Relaxed structures: P4/nmm ZrSiS(001) on P-3m1 Ge2As2Te5(0001)

8 cells of ZrSiS(001) on 7 of Ge2As2Te5(0001), with [010] along [1-100]; the film is strained by +1.5% and +0.5% in the plane and −0.5% along its normal. The learned potential PET-MAD placed the film on the substrate, for up to three pairs of terminations. DFT then relaxed up to 6 Å on each side of the interface, with the rest of the substrate held and the rest of the film rigid, and the same atoms of each slab alone.

The interface (28 As, 28 Ge, 32 S, 32 Si, 70 Te and 32 Zr atoms), relaxed in r2SCAN+rVV10:
222
Lattice="0 7.1205 0 -14.3886 -3.5602 0 0 0 61.44" pbc="T T F"
Te -12.332 -2.373 6.807
Te -10.276 1.187 6.807
Te -6.165 1.187 6.807
Te -2.054 1.187 6.807
Te -8.221 4.747 6.807
Te -4.11 4.747 6.807
Te 0.001 4.747 6.807
As -12.332 0.002 8.372
As -8.221 0.002 8.372
As -4.11 0.002 8.372
As 0.001 0.002 8.372
As -10.277 3.562 8.372
As -6.166 3.562 8.372
As -2.055 3.562 8.372
Te -14.384 -1.185 10.197
Te -10.273 -1.185 10.197
Te -6.162 -1.185 10.197
Te -12.329 2.375 10.197
Te -8.218 2.375 10.197
Te -4.107 2.375 10.197
Te -2.051 5.935 10.197
Ge -12.333 -2.373 11.896
Ge -10.278 1.187 11.896
Ge -6.167 1.187 11.896
Ge -2.056 1.187 11.896
Ge -8.222 4.747 11.896
Ge -4.111 4.747 11.896
Ge 0 4.747 11.896
Te -12.333 0 13.669
Te -8.222 0 13.669
Te -4.111 0 13.669
Te 0 0 13.669
Te -10.278 3.56 13.669
Te -6.167 3.56 13.669
Te -2.056 3.56 13.669
Ge -10.278 -1.187 15.443
Ge -6.167 -1.187 15.443
Ge -12.333 2.374 15.443
Ge -8.222 2.373 15.443
Ge -4.111 2.373 15.443
Ge 0 2.373 15.443
Ge -2.056 5.934 15.443
Te -12.333 -2.373 17.144
Te -10.278 1.187 17.144
Te -6.167 1.187 17.144
Te -2.056 1.187 17.144
Te -8.222 4.747 17.144
Te -4.111 4.747 17.144
Te 0 4.747 17.144
As -12.333 0 19.01
As -8.222 0 19.01
As -4.111 0 19.01
As 0 0 19.01
As -10.278 3.56 19.01
As -6.167 3.56 19.01
As -2.056 3.56 19.01
Te -10.278 -1.187 20.544
Te -6.167 -1.187 20.544
Te -12.333 2.374 20.544
Te -8.222 2.373 20.544
Te -4.111 2.373 20.544
Te 0 2.373 20.544
Te -2.056 5.934 20.544
Te -12.333 -2.373 23.679
Te -10.278 1.187 23.679
Te -6.167 1.187 23.679
Te -2.056 1.187 23.679
Te -8.222 4.747 23.679
Te -4.111 4.747 23.679
Te 0 4.747 23.679
As -12.333 0 25.213
As -8.222 0 25.213
As -4.111 0 25.213
As 0 0 25.213
As -10.278 3.56 25.213
As -6.167 3.56 25.213
As -2.056 3.56 25.213
Te -10.278 -1.187 27.079
Te -6.167 -1.187 27.079
Te -12.333 2.374 27.079
Te -8.222 2.373 27.079
Te -4.111 2.373 27.079
Te 0 2.373 27.079
Te -2.056 5.934 27.079
Ge -12.333 -2.373 28.781
Ge -10.278 1.187 28.781
Ge -6.167 1.187 28.781
Ge -2.056 1.187 28.781
Ge -8.222 4.747 28.781
Ge -4.111 4.747 28.781
Ge 0 4.747 28.781
Te -12.333 0 30.554
Te -8.222 0 30.554
Te -4.111 0 30.554
Te 0 0 30.554
Te -10.278 3.56 30.554
Te -6.167 3.56 30.554
Te -2.056 3.56 30.554
Ge -10.278 -1.187 32.328
Ge -6.167 -1.187 32.328
Ge -12.333 2.374 32.328
Ge -8.222 2.373 32.328
Ge -4.111 2.373 32.328
Ge 0 2.373 32.328
Ge -2.056 5.934 32.328
Te -10.293 1.19 34.02
Te -6.185 1.178 34.041
Te -8.204 4.739 34.039
Te -4.097 4.752 34.019
Te -0.001 4.758 34.016
Te -12.327 -2.391 34.064
Te -2.062 1.169 34.065
As -12.304 0.052 35.932
As -8.152 0.07 35.901
As -4.052 0.07 35.868
As -0.005 0.063 35.853
As -10.342 3.633 35.871
As -6.234 3.629 35.905
As -2.078 3.609 35.934
Te -6.243 -1.179 37.435
Te -12.293 2.384 37.407
Te -8.14 2.38 37.439
Te -2.087 5.945 37.403
Te -10.337 -1.168 37.452
Te -4.052 2.392 37.454
Te -0.001 2.403 37.453
S -9.021 0.586 40.445
S -5.415 0.587 40.445
S -9.018 4.148 40.444
S -5.412 4.146 40.446
S -12.617 -2.973 40.452
S -12.618 0.584 40.452
S -1.817 0.587 40.452
S -1.817 4.144 40.453
Zr -10.819 -1.194 41.377
Zr -7.22 -1.193 41.38
Zr -10.813 2.366 41.391
Zr -7.213 2.367 41.379
Zr -3.615 2.366 41.377
Zr -0.023 2.366 41.38
Zr -3.62 5.926 41.392
Zr -0.022 5.926 41.399
Si -12.613 -1.195 43.544
Si -9.016 -1.195 43.543
Si -5.42 -1.194 43.545
Si -10.814 0.584 43.55
Si -7.217 0.586 43.547
Si -9.014 2.366 43.545
Si -5.418 2.365 43.543
Si -1.821 2.365 43.545
Si -7.217 4.146 43.547
Si -3.62 0.587 43.55
Si -0.023 0.588 43.553
Si -12.612 2.366 43.55
Si -10.814 4.147 43.55
Si -3.62 4.144 43.55
Si -0.022 4.144 43.553
Si -1.822 5.926 43.55
Zr -12.613 -2.975 45.733
Zr -12.613 0.585 45.733
Zr -9.015 0.585 45.733
Zr -5.418 0.585 45.733
Zr -1.821 0.585 45.733
Zr -9.015 4.146 45.733
Zr -5.418 4.146 45.733
Zr -1.821 4.146 45.733
S -10.814 -1.195 46.605
S -7.217 -1.195 46.605
S -10.814 2.365 46.605
S -7.217 2.365 46.605
S -3.62 2.365 46.605
S -0.023 2.365 46.605
S -3.62 5.926 46.605
S -0.023 5.925 46.605
S -12.613 -2.975 48.575
S -12.613 0.585 48.575
S -9.015 0.585 48.575
S -5.418 0.585 48.575
S -1.821 0.585 48.575
S -9.015 4.145 48.575
S -5.418 4.145 48.575
S -1.821 4.145 48.575
Zr -10.814 -1.195 49.447
Zr -7.217 -1.195 49.447
Zr -10.814 2.365 49.447
Zr -7.217 2.365 49.447
Zr -3.62 2.365 49.447
Zr -0.023 2.365 49.447
Zr -3.62 5.926 49.447
Zr -0.023 5.925 49.447
Si -12.614 -1.194 51.598
Si -9.017 -1.194 51.598
Si -5.42 -1.194 51.598
Si -10.814 0.585 51.602
Si -7.217 0.585 51.602
Si -3.62 0.585 51.602
Si -0.023 0.585 51.602
Si -12.614 2.366 51.598
Si -9.017 2.366 51.598
Si -5.42 2.366 51.598
Si -1.823 2.366 51.598
Si -10.814 4.145 51.602
Si -7.217 4.145 51.602
Si -3.62 4.145 51.602
Si -0.023 4.145 51.602
Si -1.823 5.926 51.598
Zr -12.61 -2.973 53.754
Zr -12.61 0.587 53.754
Zr -9.013 0.587 53.754
Zr -5.416 0.587 53.754
Zr -1.819 0.587 53.754
Zr -9.013 4.147 53.754
Zr -5.416 4.147 53.754
Zr -1.819 4.147 53.754
S -10.812 -1.192 54.69
S -7.215 -1.192 54.69
S -10.812 2.368 54.69
S -7.215 2.368 54.69
S -3.618 2.368 54.69
S -0.021 2.368 54.69
S -3.618 5.928 54.69
S -0.021 5.928 54.69

The strained slab of P4/nmm ZrSiS(001) alone (32 S, 32 Si and 32 Zr atoms), relaxed in r2SCAN+rVV10:
96
Lattice="0 7.1205 0 -14.3886 -3.5602 0 0 0 28" pbc="T T F"
S -12.612 -2.982 6.846
S -12.612 0.578 6.846
S -9.015 0.578 6.846
S -5.418 0.578 6.846
S -1.821 0.578 6.846
S -9.015 4.138 6.846
S -5.418 4.138 6.846
S -1.821 4.138 6.846
Zr -10.814 -1.202 7.8
Zr -7.216 -1.202 7.8
Zr -10.814 2.358 7.8
Zr -7.216 2.358 7.8
Zr -3.619 2.358 7.8
Zr -0.022 2.358 7.8
Zr -3.619 5.918 7.8
Zr -0.022 5.918 7.8
Si -12.612 -1.202 9.96
Si -9.015 -1.202 9.96
Si -5.418 -1.202 9.96
Si -10.814 0.578 9.966
Si -7.216 0.578 9.966
Si -3.619 0.578 9.966
Si -0.022 0.578 9.966
Si -12.612 2.358 9.96
Si -9.015 2.358 9.96
Si -5.418 2.358 9.96
Si -1.821 2.358 9.96
Si -10.814 4.138 9.966
Si -7.216 4.138 9.966
Si -3.619 4.138 9.966
Si -0.022 4.138 9.966
Si -1.821 5.918 9.96
Zr -12.612 -2.983 12.149
Zr -12.612 0.578 12.149
Zr -9.015 0.578 12.149
Zr -5.418 0.578 12.149
Zr -1.821 0.578 12.149
Zr -9.015 4.138 12.149
Zr -5.418 4.138 12.149
Zr -1.821 4.138 12.149
S -10.814 -1.203 13.022
S -7.216 -1.203 13.022
S -10.814 2.358 13.022
S -7.216 2.358 13.022
S -3.619 2.358 13.022
S -0.022 2.358 13.022
S -3.619 5.918 13.022
S -0.022 5.918 13.022
S -12.612 -2.983 14.992
S -12.612 0.578 14.992
S -9.015 0.578 14.992
S -5.418 0.578 14.992
S -1.821 0.578 14.992
S -9.015 4.138 14.992
S -5.418 4.138 14.992
S -1.821 4.138 14.992
Zr -10.814 -1.203 15.864
Zr -7.216 -1.203 15.864
Zr -10.814 2.357 15.864
Zr -7.216 2.357 15.864
Zr -3.619 2.357 15.864
Zr -0.022 2.357 15.864
Zr -3.619 5.918 15.864
Zr -0.022 5.918 15.864
Si -12.614 -1.202 18.015
Si -9.017 -1.202 18.015
Si -5.42 -1.202 18.015
Si -10.814 0.577 18.019
Si -7.216 0.577 18.019
Si -3.619 0.577 18.019
Si -0.022 0.577 18.019
Si -12.614 2.359 18.015
Si -9.017 2.359 18.015
Si -5.42 2.359 18.015
Si -1.822 2.358 18.015
Si -10.814 4.137 18.019
Si -7.216 4.137 18.019
Si -3.619 4.137 18.019
Si -0.022 4.137 18.019
Si -1.822 5.919 18.015
Zr -12.61 -2.981 20.171
Zr -12.61 0.579 20.171
Zr -9.012 0.579 20.171
Zr -5.415 0.579 20.171
Zr -1.818 0.579 20.171
Zr -9.012 4.14 20.171
Zr -5.415 4.14 20.171
Zr -1.818 4.14 20.171
S -10.812 -1.2 21.107
S -7.215 -1.2 21.107
S -10.812 2.36 21.107
S -7.215 2.36 21.107
S -3.618 2.36 21.107
S -0.02 2.36 21.107
S -3.618 5.92 21.107
S -0.02 5.92 21.107
